Computed properties of Be2LiGaSe4 (I-42m)

This crystal was derived from Be2CuGaSe4 (I-42m; itself a constructed crystal) by replacing Cu by Li.

We optimised the atoms and lattice with plane-wave HSE06 in our DFT code, keeping the symmetry. For comparison we relaxed it with r2SCAN (our DFT code), the machine-learned potential MACE-MPA-0+D3(BJ) and revTPSS (VASP).

Computing times, on virtual CPUs of a shared AMD EPYC server
Method | k-points | One run
HSE06 (our DFT code) | 6×6×6 | 82 s on 4 CPUs
r2SCAN (our DFT code) | 6×6×6 | 46 s on 1 CPU
revTPSS (VASP) | 6×6×6 | not given
v2-sregTM (VASP) | 6×6×6 | not given
M06-2X (VASP) | 3×3×3 | not given
MACE-MPA-0+D3(BJ) | n/a | under 1 s on 1 CPU
One run is the wall time to compute the 8-atom cell from scratch, at fixed geometry with those k-points, plus any analysis of its bands, orbitals and charges, which differs between methods.

data_Be2LiGaSe4
_symmetry_space_group_name_H-M 'I-42m'
_symmetry_Int_Tables_number 121
_cell_length_a 5.389
_cell_length_b 5.389
_cell_length_c 10.876
_cell_angle_alpha 90
_cell_angle_beta 90
_cell_angle_gamma 90
loop_
_atom_site_label
_atom_site_fract_x
_atom_site_fract_y
_atom_site_fract_z
Be1 0 0.5 0.25
Li1 0 0 0
Ga1 0 0 0.5
Se1 0.2482 0.2482 0.3626

Li has 4 Se at 2.43 Å; Be has 4 Se at 2.26 Å; Ga has 4 Se at 2.41 Å.

Property | Method and value
Band gap (eV) | HSE06 gives 3.45, r2SCAN gives 2.94, revTPSS gives 2.65
Formation energy (eV/atom) | HSE06 gives −0.950, r2SCAN gives −0.960, MACE-MPA-0+D3(BJ) gives −0.830
Volume per atom (Å³) | HSE06 gives 19.74, r2SCAN gives 19.81, MACE-MPA-0+D3(BJ) gives 19.51, revTPSS gives 19.81
Bulk modulus (GPa) | MACE-MPA-0+D3(BJ) gives 64
Harmonic-mean electron mass (m_e) | r2SCAN gives 0.426
Harmonic-mean hole mass (m_e) | r2SCAN gives 0.45
Shear modulus (GPa) | MACE-MPA-0+D3(BJ) gives 31

In HSE06 the gap is indirect. M06-2X typically makes a semiconductor's gap 2.3 eV too wide. The hybrid M06-2X in the program VASP disagrees on the band gap, giving 5.82 eV. The cohesive energies that follow leave out zero-point motion and spin-orbit coupling. Auxiliary-field quantum Monte Carlo (AFQMC, in our DFT code with VASP) gives a cohesive energy of 3.76 ± 0.07 eV/atom at the HSE06 geometry, while PBEsol gives 3.91, r2SCAN gives 3.74, Hartree-Fock gives 2.52 and the RPA on Hartree-Fock's orbitals gives 3.52.

At 0 K, HSE06 finds no imaginary vibration at the zone centre.